Relaxed structures from a DFT study of these cases:
- WCl5 adsorbed on a full inhibitor layer of acetic acid (bound by AcOH + NH2* → C2H3O2* + NH3; 4.3 per nm²) on amorphous Si3N4 with 4.3 NH2 and 4.3 NH per nm²
- the reaction [C2H3O2]* + WCl5 → Cl* + [C2H3O2]WCl4 at a full inhibitor layer of acetic acid (bound by AcOH + NH2* → C2H3O2* + NH3; 4.3 per nm²) on amorphous Si3N4 with 4.3 NH2 and 4.3 NH per nm²
- the reaction N-H* + WCl5 → N-WCl4* + HCl at a full inhibitor layer of acetic acid (bound by AcOH + NH2* → C2H3O2* + NH3; 4.3 per nm²) on amorphous Si3N4 with 4.3 NH2 and 4.3 NH per nm²
- WCl5 adsorbed on a full inhibitor layer of acetic acid (bound by AcOH + NH2* → C2H3O2* + NH3; 4.3 per nm²), less one molecule per cell, on amorphous Si3N4 with 4.3 NH2 and 4.3 NH per nm²
- the reaction N-H* + WCl5 → N-WCl4* + HCl at a full inhibitor layer of acetic acid (bound by AcOH + NH2* → C2H3O2* + NH3; 4.3 per nm²), less one molecule per cell, on amorphous Si3N4 with 4.3 NH2 and 4.3 NH per nm²
- the reaction [C2H3O2]* + WCl5 → Cl* + [C2H3O2]WCl4 at a full inhibitor layer of acetic acid (bound by AcOH + NH2* → C2H3O2* + NH3; 4.3 per nm²), less one molecule per cell, on amorphous Si3N4 with 4.3 NH2 and 4.3 NH per nm²

They can include metastable forms and reference structures, such as a clean host or a free molecule. Learned potentials proposed many of the starting structures, and made any amorphous part.

A slab (C8ClH30N41O8Si31), relaxed in r2SCAN+rVV10 with the first 39 atoms held:
119
Lattice="10.7284 0 0 0.5929 10.8538 0 0 0 27.5" pbc="T T F"
H 2.188 4.547 6
H 5.754 2.33 6.18
H 10.494 4.261 6.169
H 3.997 7.335 6.398
H 6.981 8.052 6.417
H 3.483 2.948 6.589
H 6.258 10.457 6.727
H 5.228 4.859 6.786
Si 1.007 4.577 6.898
H 1.956 8.568 7.009
H 10.335 1.802 7.178
N 3.734 6.919 7.282
Si 5.192 1.868 7.478
N 3.711 2.662 7.536
N 8.811 6.255 7.483
H 2.967 10.382 7.474
N 5.474 0.144 7.553
H 8.732 0.884 7.605
H 11.187 8.916 7.608
N 0.959 6.191 7.706
Si 7.428 7.49 7.714
N 8.138 0.096 7.828
Si 4.791 5.75 7.882
Si 2.231 7.385 7.867
N 10.335 8.554 8.019
N 1.193 3.546 8.275
Si 10.277 6.88 8.401
N 3.258 10.443 8.433
Si 10.619 2.415 8.501
N 6.178 6.616 8.522
Si 6.697 0.455 8.707
N 6.376 2.136 8.839
Si 2.889 3.427 8.774
Si 9.291 9.658 8.783
Si 8.696 4.95 8.914
N 7.897 8.588 8.904
N 9.094 3.269 8.985
N 3.942 4.813 9.137
N 2.371 7.853 9.543
Si 2.257 0.793 9.616
N 0.534 1.142 9.575
Si 3.485 9.26 9.636
Si 7.494 3.037 9.834
N 9.802 5.957 9.785
N 7.27 4.744 9.88
N 3.078 2.262 9.986
N 4.98 8.635 10.026
Si 6.637 8.918 10.041
Si 6.418 6.199 10.214
N 7.106 10.53 10.346
N 9.643 10.504 10.32
Si 3.933 5.09 10.828
N 3.411 10.558 10.808
Si 10.515 0.259 10.906
Si 1.969 7.065 11.103
N 7.049 7.584 11.093
N 5.009 6.291 11.234
N 2.301 5.334 11.27
Si 10.044 5.743 11.444
N 7.778 2.498 11.467
Si 8.42 10.294 11.521
Si 3.671 2.455 11.596
N 4.666 3.796 11.627
Si 4.701 7.94 11.644
N 0.962 9.684 11.626
N 0.385 7.05 11.742
N 10.52 4.1 11.816
N 4.754 1.261 12.145
N 3.033 7.991 12.145
Si 4.383 10.711 12.25
N 10.468 1.357 12.292
Si 9.425 2.759 12.266
Si 1.449 4.229 12.331
Si 10.651 8.558 12.439
N 8.973 8.829 12.37
Si 6.444 1.719 12.494
N 2.224 2.693 12.546
N 8.725 5.992 12.503
Si 7.94 7.481 12.52
H 4.892 4.106 12.569
N 5.265 9.283 12.601
Si 2.145 9.361 12.849
N 7.308 0.313 12.869
Si 1.287 1.392 13.204
H 8.641 5.353 13.283
N 2.941 10.84 13.307
H 5.642 9.212 13.537
H 7.734 0.196 13.782
O 6.275 2.742 13.818
O 9.051 3.217 13.822
O 1.341 4.959 13.856
N 0.877 8.784 13.881
O 3.563 5.069 14.153
Cl 6.934 7.401 14.344
C 2.44 5.303 14.546
H 0.981 8.087 14.603
O 0.837 1.818 14.729
C 5.614 2.326 14.934
C 8.911 2.653 15.043
O 5.177 1.207 15.053
O 8.616 1.5 15.221
H 5.699 4.379 15.582
C 2.15 6.004 15.837
H 2.895 0.27 15.893
C 1.555 1.887 15.888
H 1.094 6.243 15.947
H 2.766 6.902 15.898
C 5.52 3.386 15.985
H 8.547 4.545 15.955
C 9.163 3.658 16.12
H 10.21 3.966 16.063
H 1.827 10.665 16.272
C 1.997 0.573 16.438
O 1.754 2.955 16.406
H 4.535 3.334 16.448
H 2.441 5.34 16.651
H 6.263 3.155 16.752
H 8.957 3.226 17.095
H 2.238 0.681 17.492

A molecule (C2Cl4H3O2W, net moment 1 μB), relaxed in r2SCAN+rVV10:
12
C2Cl4H3O2W
C -1.205 0.639 -1.764
C -0.401 0.209 -0.603
O -0.635 0.616 0.584
O 0.582 -0.597 -0.692
H -2.249 0.375 -1.593
H -0.841 0.17 -2.673
H -1.153 1.725 -1.851
W 0.95 -0.506 1.381
Cl -0.548 -2.256 1.622
Cl 2.671 -1.923 1.182
Cl 2.315 1.316 0.957
Cl 0.512 0.231 3.451

A slab (C8Cl5H32N42O8Si31W, net moment 1 μB), relaxed in r2SCAN+rVV10 with the first 39 atoms held:
127
Lattice="10.7284 0 0 0.5929 10.8538 0 0 0 27.5" pbc="T T F"
H 2.188 4.547 6
H 5.754 2.33 6.18
H 10.494 4.261 6.169
H 3.997 7.335 6.398
H 6.981 8.052 6.417
H 3.483 2.948 6.589
H 6.258 10.457 6.727
H 5.228 4.859 6.786
Si 1.007 4.577 6.898
H 1.956 8.568 7.009
H 10.335 1.802 7.178
N 3.734 6.919 7.282
Si 5.192 1.868 7.478
N 3.711 2.662 7.536
N 8.811 6.255 7.483
H 2.967 10.382 7.474
N 5.474 0.144 7.553
H 8.732 0.884 7.605
H 11.187 8.916 7.608
N 0.959 6.191 7.706
Si 7.428 7.49 7.714
N 8.138 0.096 7.828
Si 4.791 5.75 7.882
Si 2.231 7.385 7.867
N 10.335 8.554 8.019
N 1.193 3.546 8.275
Si 10.277 6.88 8.401
N 3.258 10.443 8.433
Si 10.619 2.415 8.501
N 6.178 6.616 8.522
Si 6.697 0.455 8.707
N 6.376 2.136 8.839
Si 2.889 3.427 8.774
Si 9.291 9.658 8.783
Si 8.696 4.95 8.914
N 7.897 8.588 8.904
N 9.094 3.269 8.985
N 3.942 4.813 9.137
N 2.371 7.853 9.543
Si 2.26 0.796 9.616
N 0.54 1.148 9.574
Si 3.475 9.262 9.637
Si 7.489 3.032 9.843
N 9.805 5.954 9.785
N 7.276 4.743 9.897
N 3.085 2.263 9.991
N 4.974 8.649 10.025
Si 6.633 8.919 10.032
Si 6.417 6.2 10.214
N 7.109 10.528 10.338
N 9.649 10.527 10.309
Si 3.935 5.086 10.83
N 3.397 10.558 10.816
Si 10.519 0.277 10.906
Si 1.969 7.067 11.096
N 7.024 7.593 11.091
N 5.003 6.293 11.228
N 2.3 5.338 11.257
N 7.752 2.461 11.473
Si 10.04 5.752 11.452
Si 8.434 10.313 11.498
Si 3.678 2.454 11.602
N 4.671 3.794 11.634
Si 4.704 7.941 11.635
N 0.946 9.698 11.635
N 11.113 7.061 11.728
N 10.53 4.112 11.823
N 3.031 8.001 12.136
N 4.74 1.243 12.16
N 10.471 1.376 12.288
Si 9.403 2.798 12.319
Si 1.453 4.243 12.32
N 8.959 8.841 12.348
Si 4.36 10.703 12.263
Si 10.637 8.56 12.426
Si 6.444 1.694 12.497
N 8.753 6.04 12.53
Si 7.927 7.497 12.511
N 2.232 2.705 12.555
H 4.933 4.112 12.567
N 5.255 9.28 12.62
Si 2.13 9.356 12.847
N 7.403 0.353 12.883
H 8.41 5.287 13.119
Si 1.28 1.406 13.177
N 2.911 10.845 13.324
H 5.625 9.185 13.555
H 7.791 10.652 13.703
O 6.171 2.616 13.88
N 8.985 3.256 13.897
O 1.359 4.96 13.858
O 7.066 7.64 13.946
N 0.866 8.758 13.877
O 3.563 5.357 14.011
H 8.078 3.148 14.324
H 9.551 3.931 14.391
O 6.637 5.471 14.38
C 2.45 5.431 14.485
H 0.975 8.024 14.562
O 0.923 1.951 14.729
C 6.583 6.625 14.717
H 9.23 0.623 14.784
C 5.504 2.005 14.905
O 5.512 0.804 15.043
H 3.739 3.033 15.308
H 11.134 10.536 15.456
C 9.911 0.556 15.639
C 10.738 1.778 15.645
H 5.187 3.946 15.737
C 4.736 2.957 15.753
C 2.171 6.026 15.827
H 2.718 6.965 15.924
H 5.494 8.065 15.881
H 1.109 6.159 16.019
C 6.027 7.123 16.01
H 5.384 6.365 16.448
O 10.669 2.67 16.508
H 9.344 0.46 16.559
H 2.567 5.346 16.586
Cl 9.353 5.408 16.666
H 6.864 7.309 16.689
H 4.637 2.558 16.76
Cl 7.709 2.656 17.135
W 9.636 3.547 18.08
Cl 0.923 4.401 18.76
Cl 9.944 1.578 19.227
Cl 8.485 4.504 19.78

A slab (C8Cl5H32N42O8Si31W, net moment 1 μB), relaxed in r2SCAN+rVV10 with the first 39 atoms held:
127
Lattice="10.7284 0 0 0.5929 10.8538 0 0 0 27.5" pbc="T T F"
H 2.188 4.547 6
H 5.754 2.33 6.18
H 10.494 4.261 6.169
H 3.997 7.335 6.398
H 6.981 8.052 6.417
H 3.483 2.948 6.589
H 6.258 10.457 6.727
H 5.228 4.859 6.786
Si 1.007 4.577 6.898
H 1.956 8.568 7.009
H 10.335 1.802 7.178
N 3.734 6.919 7.282
Si 5.192 1.868 7.478
N 3.711 2.662 7.536
N 8.811 6.255 7.483
H 2.967 10.382 7.474
N 5.474 0.144 7.553
H 8.732 0.884 7.605
H 11.187 8.916 7.608
N 0.959 6.191 7.706
Si 7.428 7.49 7.714
N 8.138 0.096 7.828
Si 4.791 5.75 7.882
Si 2.231 7.385 7.867
N 10.335 8.554 8.019
N 1.193 3.546 8.275
Si 10.277 6.88 8.401
N 3.258 10.443 8.433
Si 10.619 2.415 8.501
N 6.178 6.616 8.522
Si 6.697 0.455 8.707
N 6.376 2.136 8.839
Si 2.889 3.427 8.774
Si 9.291 9.658 8.783
Si 8.696 4.95 8.914
N 7.897 8.588 8.904
N 9.094 3.269 8.985
N 3.942 4.813 9.137
N 2.371 7.853 9.543
Si 2.259 0.797 9.614
N 0.539 1.147 9.572
Si 3.478 9.262 9.641
Si 7.493 3.029 9.844
N 9.8 5.957 9.782
N 7.275 4.741 9.895
N 3.084 2.262 9.989
N 4.979 8.654 10.038
Si 6.639 8.919 10.037
Si 6.418 6.198 10.214
N 7.109 10.53 10.342
N 9.645 10.529 10.313
Si 3.932 5.089 10.827
N 3.401 10.563 10.815
Si 10.519 0.273 10.905
Si 1.969 7.064 11.096
N 7.026 7.589 11.091
N 5.004 6.29 11.229
N 2.299 5.334 11.259
Si 10.035 5.748 11.446
N 7.763 2.451 11.47
Si 8.429 10.327 11.513
Si 3.677 2.452 11.6
N 4.664 3.795 11.627
Si 4.71 7.939 11.642
N 0.949 9.69 11.628
N 11.111 7.054 11.722
N 10.522 4.103 11.8
N 3.035 7.994 12.134
N 4.744 1.251 12.167
N 10.478 1.367 12.289
Si 9.408 2.788 12.313
Si 1.441 4.232 12.305
N 8.96 8.841 12.342
Si 4.365 10.708 12.262
Si 10.635 8.554 12.419
Si 6.445 1.702 12.511
N 8.741 6.032 12.52
Si 7.925 7.5 12.514
N 2.229 2.702 12.55
H 4.933 4.103 12.558
N 5.261 9.282 12.629
Si 2.134 9.348 12.837
N 7.389 0.355 12.909
Si 1.287 1.399 13.179
H 8.519 5.293 13.183
N 2.914 10.835 13.322
H 5.455 9.186 13.617
H 7.808 10.62 13.722
O 6.238 2.739 13.823
O 1.297 4.935 13.846
N 9.009 3.296 13.884
O 6.988 7.406 13.896
N 0.876 8.735 13.863
O 3.485 5.353 14.086
H 8.21 3.003 14.421
H 9.676 3.816 14.435
C 2.354 5.389 14.529
H 0.984 8 14.546
O 0.931 1.947 14.73
H 9.264 0.489 14.908
C 5.586 2.279 14.94
C 7.027 8.12 15.048
O 5.31 1.114 15.075
O 7.616 9.168 15.148
H 11.296 10.435 15.283
H 4.581 4.069 15.414
C 10.068 0.389 15.647
C 10.816 1.657 15.684
H 5.35 6.985 15.729
C 5.281 3.381 15.893
C 2.015 5.915 15.887
H 0.942 6.008 16.046
H 6.187 3.951 16.106
H 2.526 6.864 16.051
C 6.243 7.462 16.136
H 9.632 0.154 16.613
O 10.721 2.505 16.587
H 2.404 5.212 16.628
H 6.861 6.672 16.573
H 4.867 2.976 16.811
Cl 9.055 5.011 16.884
H 6.001 8.187 16.909
Cl 7.849 2.028 17.367
W 9.661 3.173 18.25
Cl 0.836 4.298 18.844
Cl 10.324 1.247 19.315
Cl 8.474 3.92 20.027

A slab (C8Cl5H32N42O8Si31W, net moment 1 μB), relaxed in r2SCAN+rVV10 with the first 39 atoms held:
127
Lattice="10.7284 0 0 0.5929 10.8538 0 0 0 27.5" pbc="T T F"
H 2.188 4.547 6
H 5.754 2.33 6.18
H 10.494 4.261 6.169
H 3.997 7.335 6.398
H 6.981 8.052 6.417
H 3.483 2.948 6.589
H 6.258 10.457 6.727
H 5.228 4.859 6.786
Si 1.007 4.577 6.898
H 1.956 8.568 7.009
H 10.335 1.802 7.178
N 3.734 6.919 7.282
Si 5.192 1.868 7.478
N 3.711 2.662 7.536
N 8.811 6.255 7.483
H 2.967 10.382 7.474
N 5.474 0.144 7.553
H 8.732 0.884 7.605
H 11.187 8.916 7.608
N 0.959 6.191 7.706
Si 7.428 7.49 7.714
N 8.138 0.096 7.828
Si 4.791 5.75 7.882
Si 2.231 7.385 7.867
N 10.335 8.554 8.019
N 1.193 3.546 8.275
Si 10.277 6.88 8.401
N 3.258 10.443 8.433
Si 10.619 2.415 8.501
N 6.178 6.616 8.522
Si 6.697 0.455 8.707
N 6.376 2.136 8.839
Si 2.889 3.427 8.774
Si 9.291 9.658 8.783
Si 8.696 4.95 8.914
N 7.897 8.588 8.904
N 9.094 3.269 8.985
N 3.942 4.813 9.137
N 2.371 7.853 9.543
Si 2.264 0.797 9.615
N 0.545 1.149 9.573
Si 3.477 9.262 9.64
Si 7.492 3.031 9.84
N 9.801 5.959 9.781
N 7.271 4.74 9.886
N 3.091 2.263 9.988
N 4.977 8.65 10.031
Si 6.636 8.92 10.036
Si 6.419 6.198 10.216
N 7.109 10.531 10.34
N 9.649 10.539 10.305
Si 3.933 5.087 10.828
N 3.408 10.564 10.818
Si 10.527 0.268 10.901
Si 1.965 7.066 11.102
N 7.019 7.594 11.097
N 5.004 6.289 11.231
N 2.303 5.337 11.27
Si 10.029 5.742 11.443
N 7.76 2.459 11.469
Si 8.435 10.324 11.499
Si 3.68 2.451 11.6
N 4.666 3.797 11.637
Si 4.709 7.939 11.638
N 0.957 9.68 11.61
N 11.107 7.048 11.736
N 10.521 4.097 11.789
N 3.035 7.994 12.138
N 4.748 1.251 12.169
N 10.484 1.36 12.291
Si 9.411 2.783 12.311
Si 1.437 4.231 12.305
N 8.963 8.847 12.321
Si 4.373 10.705 12.267
Si 10.635 8.558 12.421
Si 6.448 1.708 12.503
N 2.231 2.702 12.544
N 8.701 5.998 12.48
Si 7.943 7.494 12.503
H 4.913 4.107 12.574
N 5.261 9.277 12.625
Si 2.133 9.352 12.835
N 7.404 0.364 12.889
Si 1.294 1.399 13.171
H 8.577 5.304 13.215
N 2.918 10.838 13.326
H 5.534 9.141 13.59
H 7.856 10.675 13.729
O 1.262 4.911 13.844
O 6.236 2.694 13.856
N 9.009 3.311 13.878
O 7.038 7.566 13.924
N 0.861 8.781 13.858
O 3.446 5.242 14.225
H 9.751 3.711 14.437
H 8.308 2.884 14.461
C 2.296 5.293 14.608
H 0.911 8.101 14.603
O 0.92 1.992 14.71
C 5.647 2.162 14.966
O 5.407 0.98 15.057
C 7.708 7.624 15.107
O 8.915 7.612 15.155
H 11.063 10.511 15.326
H 4.676 3.939 15.577
C 0.424 1.589 15.843
H 0.885 6.21 15.949
C 5.359 3.197 15.997
C 1.865 5.733 15.969
H 1.916 10.575 16.049
C 0.317 0.146 16.118
H 5.992 6.988 16.195
H 6.283 3.721 16.251
C 6.786 7.732 16.276
H 6.316 8.72 16.264
H 2.619 6.374 16.42
O 10.838 2.487 16.648
H 1.755 4.84 16.592
H 4.941 2.733 16.885
Cl 8.833 4.731 16.913
Cl 8.097 1.455 17.091
H 11.207 10.808 17.094
H 7.341 7.607 17.2
W 9.518 2.93 18.22
Cl 0.489 4.237 19.056
Cl 10.394 1.136 19.383
Cl 7.965 3.39 19.787

A slab (C8H32N42O8Si31), relaxed in r2SCAN+rVV10 with the first 39 atoms held:
121
Lattice="10.7284 0 0 0.5929 10.8538 0 0 0 25" pbc="T T F"
H 2.188 4.547 6
H 5.754 2.33 6.18
H 10.494 4.261 6.169
H 3.997 7.335 6.398
H 6.981 8.052 6.418
H 3.483 2.948 6.589
H 6.258 10.457 6.727
H 5.228 4.859 6.786
Si 1.007 4.577 6.898
H 1.956 8.568 7.009
H 10.335 1.802 7.179
N 3.734 6.919 7.282
Si 5.192 1.868 7.478
N 3.711 2.662 7.536
N 8.811 6.255 7.483
H 2.967 10.382 7.474
N 5.474 0.144 7.553
H 8.732 0.884 7.606
H 11.187 8.916 7.608
N 0.959 6.191 7.706
Si 7.428 7.49 7.714
N 8.138 0.096 7.828
Si 4.791 5.75 7.882
Si 2.231 7.385 7.867
N 10.335 8.554 8.019
N 1.193 3.546 8.275
Si 10.277 6.88 8.401
N 3.258 10.443 8.433
Si 10.619 2.415 8.501
N 6.178 6.616 8.522
Si 6.697 0.455 8.707
N 6.376 2.136 8.839
Si 2.889 3.427 8.774
Si 9.291 9.658 8.783
Si 8.696 4.95 8.914
N 7.897 8.588 8.904
N 9.094 3.269 8.985
N 3.942 4.813 9.137
N 2.371 7.853 9.543
Si 2.258 0.795 9.617
N 0.538 1.146 9.573
Si 3.478 9.262 9.638
Si 7.49 3.032 9.84
N 9.799 5.959 9.782
N 7.273 4.741 9.89
N 3.088 2.26 9.986
N 4.975 8.642 10.026
Si 6.634 8.919 10.032
Si 6.421 6.2 10.214
N 7.107 10.528 10.339
N 9.648 10.521 10.315
Si 3.938 5.087 10.83
N 3.401 10.559 10.815
Si 10.518 0.279 10.914
Si 1.969 7.067 11.102
N 7.04 7.59 11.082
N 5.012 6.29 11.241
N 2.309 5.34 11.275
Si 10.038 5.745 11.443
N 7.75 2.462 11.47
Si 8.431 10.315 11.505
Si 3.667 2.45 11.604
N 4.665 3.791 11.636
Si 4.7 7.943 11.636
N 0.945 9.695 11.64
N 11.11 7.054 11.727
N 10.529 4.104 11.789
N 3.031 7.997 12.143
N 4.736 1.25 12.177
N 10.469 1.374 12.289
Si 9.406 2.793 12.313
Si 1.443 4.227 12.305
Si 4.355 10.707 12.27
Si 10.638 8.554 12.429
N 8.956 8.842 12.368
Si 6.438 1.703 12.492
N 2.224 2.698 12.543
N 8.735 6.019 12.509
Si 7.932 7.486 12.505
H 4.899 4.097 12.578
N 5.259 9.282 12.613
N 7.388 0.358 12.885
Si 2.129 9.358 12.853
Si 1.272 1.413 13.219
H 8.562 5.338 13.244
N 2.912 10.84 13.327
H 5.585 9.166 13.562
H 7.797 10.658 13.71
O 6.229 2.679 13.859
N 8.995 3.266 13.887
O 1.294 4.894 13.86
O 7 7.588 13.899
N 0.872 8.736 13.877
O 3.494 5.122 14.227
H 8.066 3.263 14.271
H 9.646 3.8 14.443
H 1.008 7.978 14.532
C 2.353 5.125 14.646
H 9.356 0.577 14.702
O 0.932 1.954 14.739
C 6.763 6.698 14.895
C 5.739 2.109 14.997
O 7.345 5.648 15.003
O 5.56 0.917 15.092
H 4.73 7.05 15.293
C 9.912 0.551 15.642
H 11.131 10.51 15.602
C 10.761 1.772 15.741
H 4.806 3.879 15.673
C 5.685 7.18 15.812
H 5.811 8.238 16.047
C 5.484 3.117 16.063
C 1.965 5.354 16.07
H 1.188 6.116 16.14
H 6.415 3.631 16.309
H 9.23 0.509 16.487
H 1.523 4.429 16.455
O 10.72 2.579 16.633
H 2.832 5.639 16.661
H 5.672 6.579 16.719
H 5.067 2.629 16.94

A slab (C8H32N42O8Si31), relaxed in r2SCAN+rVV10 with the first 39 atoms held:
121
Lattice="10.7284 0 0 0.5929 10.8538 0 0 0 25" pbc="T T F"
H 2.188 4.547 6
H 5.754 2.33 6.18
H 10.494 4.261 6.169
H 3.997 7.335 6.398
H 6.981 8.052 6.418
H 3.483 2.948 6.589
H 6.258 10.457 6.727
H 5.228 4.859 6.786
Si 1.007 4.577 6.898
H 1.956 8.568 7.009
H 10.335 1.802 7.179
N 3.734 6.919 7.282
Si 5.192 1.868 7.478
N 3.711 2.662 7.536
N 8.811 6.255 7.483
H 2.967 10.382 7.474
N 5.474 0.144 7.553
H 8.732 0.884 7.606
H 11.187 8.916 7.608
N 0.959 6.191 7.706
Si 7.428 7.49 7.714
N 8.138 0.096 7.828
Si 4.791 5.75 7.882
Si 2.231 7.385 7.867
N 10.335 8.554 8.019
N 1.193 3.546 8.275
Si 10.277 6.88 8.401
N 3.258 10.443 8.433
Si 10.619 2.415 8.501
N 6.178 6.616 8.522
Si 6.697 0.455 8.707
N 6.376 2.136 8.839
Si 2.889 3.427 8.774
Si 9.291 9.658 8.783
Si 8.696 4.95 8.914
N 7.897 8.588 8.904
N 9.094 3.269 8.985
N 3.942 4.813 9.137
N 2.371 7.853 9.543
Si 2.263 0.797 9.617
N 0.541 1.143 9.568
Si 3.484 9.262 9.636
Si 7.494 3.031 9.834
N 9.794 5.964 9.788
N 7.271 4.74 9.883
N 3.082 2.266 9.997
N 4.98 8.638 10.031
Si 6.641 8.914 10.038
Si 6.418 6.193 10.211
N 7.105 10.527 10.341
N 9.646 10.523 10.316
Si 3.928 5.091 10.83
N 3.418 10.561 10.81
Si 10.524 0.272 10.905
Si 1.961 7.07 11.104
N 7.058 7.573 11.075
N 5.008 6.291 11.238
N 2.294 5.339 11.271
Si 10.033 5.747 11.446
N 7.766 2.469 11.454
Si 8.426 10.335 11.511
Si 3.664 2.454 11.619
N 4.654 3.798 11.638
Si 4.691 7.939 11.638
N 0.959 9.685 11.618
N 11.104 7.059 11.743
N 10.511 4.112 11.818
N 3.027 7.994 12.148
N 4.746 1.26 12.191
N 10.49 1.358 12.285
Si 9.424 2.761 12.327
Si 1.435 4.231 12.321
Si 4.378 10.706 12.26
Si 10.634 8.573 12.428
N 8.95 8.86 12.372
Si 6.452 1.741 12.499
N 8.716 6.003 12.515
Si 7.938 7.494 12.498
N 2.215 2.702 12.563
H 4.897 4.107 12.576
N 5.276 9.274 12.606
Si 2.132 9.363 12.849
N 7.388 0.384 12.89
Si 1.292 1.387 13.213
N 2.941 10.829 13.316
H 8.828 5.58 13.432
H 5.565 9.15 13.567
H 7.824 10.701 13.731
O 6.234 2.784 13.809
O 1.34 4.937 13.867
O 7.007 7.564 13.901
N 0.856 8.794 13.876
N 9.079 3.056 13.976
O 3.543 5.294 14.133
H 8.331 3.695 14.206
H 8.986 2.216 14.532
C 2.405 5.347 14.556
H 0.95 8.102 14.604
O 0.747 1.701 14.753
C 5.84 2.27 15.003
C 6.992 6.774 14.994
O 5.727 1.08 15.186
O 7.813 5.912 15.211
H 4.941 6.651 15.398
H 4.841 4.015 15.643
O 2.556 2.62 15.731
C 1.386 2.325 15.758
C 2.061 5.873 15.919
C 5.828 7.08 15.878
C 5.609 3.336 16.019
H 5.679 8.156 15.97
H 6.523 3.921 16.149
H 0.988 5.984 16.055
H 2.573 6.821 16.087
H 10.443 3.36 16.516
H 2.443 5.156 16.649
C 0.443 2.632 16.881
H 5.965 6.623 16.854
H 5.289 2.891 16.956
H 10.617 1.736 17.161
H 0.983 3.03 17.735

A slab (C8Cl4H31N42O8Si31W, net moment 1 μB), relaxed in r2SCAN+rVV10 with the first 39 atoms held:
125
Lattice="10.7284 0 0 0.5929 10.8538 0 0 0 27.5" pbc="T T F"
H 2.188 4.547 6
H 5.754 2.33 6.18
H 10.494 4.261 6.169
H 3.997 7.335 6.398
H 6.981 8.052 6.417
H 3.483 2.948 6.589
H 6.258 10.457 6.727
H 5.228 4.859 6.786
Si 1.007 4.577 6.898
H 1.956 8.568 7.009
H 10.335 1.802 7.178
N 3.734 6.919 7.282
Si 5.192 1.868 7.478
N 3.711 2.662 7.536
N 8.811 6.255 7.483
H 2.967 10.382 7.474
N 5.474 0.144 7.553
H 8.732 0.884 7.605
H 11.187 8.916 7.608
N 0.959 6.191 7.706
Si 7.428 7.49 7.714
N 8.138 0.096 7.828
Si 4.791 5.75 7.882
Si 2.231 7.385 7.867
N 10.335 8.554 8.019
N 1.193 3.546 8.275
Si 10.277 6.88 8.401
N 3.258 10.443 8.433
Si 10.619 2.415 8.501
N 6.178 6.616 8.522
Si 6.697 0.455 8.707
N 6.376 2.136 8.839
Si 2.889 3.427 8.774
Si 9.291 9.658 8.783
Si 8.696 4.95 8.914
N 7.897 8.588 8.904
N 9.094 3.269 8.985
N 3.942 4.813 9.137
N 2.371 7.853 9.543
Si 2.258 0.792 9.618
N 0.538 1.139 9.556
Si 3.481 9.26 9.634
Si 7.487 3.036 9.846
N 9.812 5.954 9.796
N 7.27 4.745 9.88
N 3.082 2.255 9.985
N 4.972 8.641 10.035
Si 6.631 8.915 10.03
Si 6.414 6.197 10.211
N 7.098 10.527 10.331
N 9.637 10.525 10.31
Si 3.938 5.081 10.832
N 3.394 10.548 10.823
Si 10.504 0.298 10.89
Si 1.979 7.052 11.098
N 7.033 7.584 11.076
N 5.003 6.291 11.232
N 2.304 5.335 11.27
N 7.755 2.489 11.476
Si 10.053 5.731 11.464
Si 8.409 10.324 11.498
Si 3.683 2.445 11.595
N 4.686 3.779 11.602
N 0.94 9.69 11.592
Si 4.705 7.937 11.651
N 0.398 7.058 11.759
N 10.56 4.122 11.89
N 3.015 7.997 12.147
N 4.749 1.244 12.159
N 10.484 1.373 12.263
Si 10.601 8.571 12.336
N 8.941 8.834 12.324
Si 4.378 10.708 12.273
Si 9.398 2.77 12.35
Si 1.488 4.244 12.376
Si 6.446 1.715 12.515
H 4.933 4.085 12.542
N 8.727 6.006 12.498
Si 7.916 7.471 12.5
N 2.248 2.691 12.551
N 5.252 9.274 12.626
Si 2.153 9.388 12.775
N 7.364 0.343 12.864
Si 1.283 1.41 13.189
H 8.656 5.435 13.335
N 2.905 10.838 13.314
H 5.61 9.172 13.568
O 6.188 2.71 13.843
H 8.01 10.758 13.773
N 8.91 3.06 13.941
O 3.794 5.25 13.905
O 6.975 7.533 13.871
N 0.826 8.805 13.878
O 1.578 4.859 13.961
H 8.055 3.539 14.17
C 2.778 5.094 14.551
O 0.673 1.843 14.671
H 9.611 3.147 14.657
C 6.895 6.696 14.942
C 5.798 2.106 15.008
O 7.455 5.63 14.99
O 5.608 0.917 15.074
H 5.001 7.329 15.589
Cl 8.955 9.439 15.6
W 11.189 8.752 15.674
C 1.382 2.158 15.783
H 5.297 4.022 15.783
O 2.567 1.97 15.87
C 2.768 5.08 16.04
C 6.012 7.259 15.996
C 5.697 3.073 16.134
Cl 2.669 8.228 16.208
Cl 10.401 6.707 16.293
H 6.33 8.271 16.253
H 2.907 4.044 16.353
H 3.607 5.661 16.407
H 6.708 3.272 16.502
H 0.277 3.822 16.464
H 1.84 5.46 16.451
C 0.504 2.808 16.807
H 10.292 2.268 16.9
H 5.092 2.645 16.928
H 6.016 6.621 16.875
Cl 0.775 10.476 17.15
H 1.013 2.862 17.766
